Relaxed crystal structures

BaSiF6 (R-3m), relaxed in r2SCAN:
{"group": "R-3m", "cell": {"a": 7.199, "c": 6.979}, "sites": [["Ba", "3a", 0, 0, 0], ["Si", "3b", 0, 0, 0.5], ["F", "18h", 0.1099, 0.8901, 0.643]]}

LiPF6 (R-3), relaxed in r2SCAN:
{"group": "R-3", "cell": {"a": 4.841, "c": 12.629}, "sites": [["Li", "3a", 0, 0, 0], ["P", "3b", 0, 0, 0.5], ["F", "18f", 0.2901, 0.3753, 0.0928]]}

LiPF6 (P312), relaxed in r2SCAN:
{"group": "P312", "cell": {"a": 4.655, "c": 4.37}, "sites": [["Li", "1a", 0, 0, 0], ["P", "1d", "1/3", "2/3", 0.5], ["F", "6l", 0.3301, 0.3818, 0.2858]]}

NaPF6 (R-3), relaxed in r2SCAN:
{"group": "R-3", "cell": {"a": 5.055, "c": 13.681}, "sites": [["Na", "3a", 0, 0, 0], ["P", "3b", 0, 0, 0.5], ["F", "18f", 0.3205, 0.3996, 0.0984]]}

LiPF6 (P42nm), relaxed in r2SCAN:
{"group": "P4_2nm", "cell": {"a": 4.569, "c": 8.179}, "sites": [["P", "2a", 0, 0, 0], ["Li", "2a", 0, 0, 0.3592], ["F", "4c", 0.2508, 0.2508, -0.0011], ["F", "4c", 0.3219, 0.3219, 0.362], ["F", "4c", 0.3266, 0.3266, 0.6425]]}

LiPF6 (R3), relaxed in r2SCAN:
{"group": "R3", "cell": {"a": 4.714, "c": 25.893}, "sites": [["Li", "3a", 0, 0, 0], ["P", "3a", 0, 0, 0.4182], ["Li", "3a", 0, 0, 0.8344], ["P", "3a", 0, 0, 0.2494], ["F", "9b", 0.3036, 0.3732, 0.0488], ["F", "9b", 0.3636, 0.9599, 0.1209], ["F", "9b", 0.993, 0.7171, 0.2133], ["F", "9b", 0.2804, 0.0007, 0.2856]]}

MgSiF6 (R-3), relaxed in r2SCAN:
{"group": "R-3", "cell": {"a": 4.943, "c": 12.715}, "sites": [["Mg", "3a", 0, 0, 0], ["Si", "3b", 0, 0, 0.5], ["F", "18f", 0.2723, 0.3621, 0.09]]}

BeSiF6 (R-3), relaxed in r2SCAN:
{"group": "R-3", "cell": {"a": 4.617, "c": 11.9}, "sites": [["Be", "3a", 0, 0, 0], ["Si", "3b", 0, 0, 0.5], ["F", "18f", 0.0064, 0.4071, 0.2486]]}

BeF2 (P42/mnm), relaxed in r2SCAN:
{"group": "P4_2/mnm", "cell": {"a": 4.219, "c": 2.535}, "sites": [["Be", "2a", 0, 0, 0], ["F", "4f", 0.3101, 0.3101, 0]]}
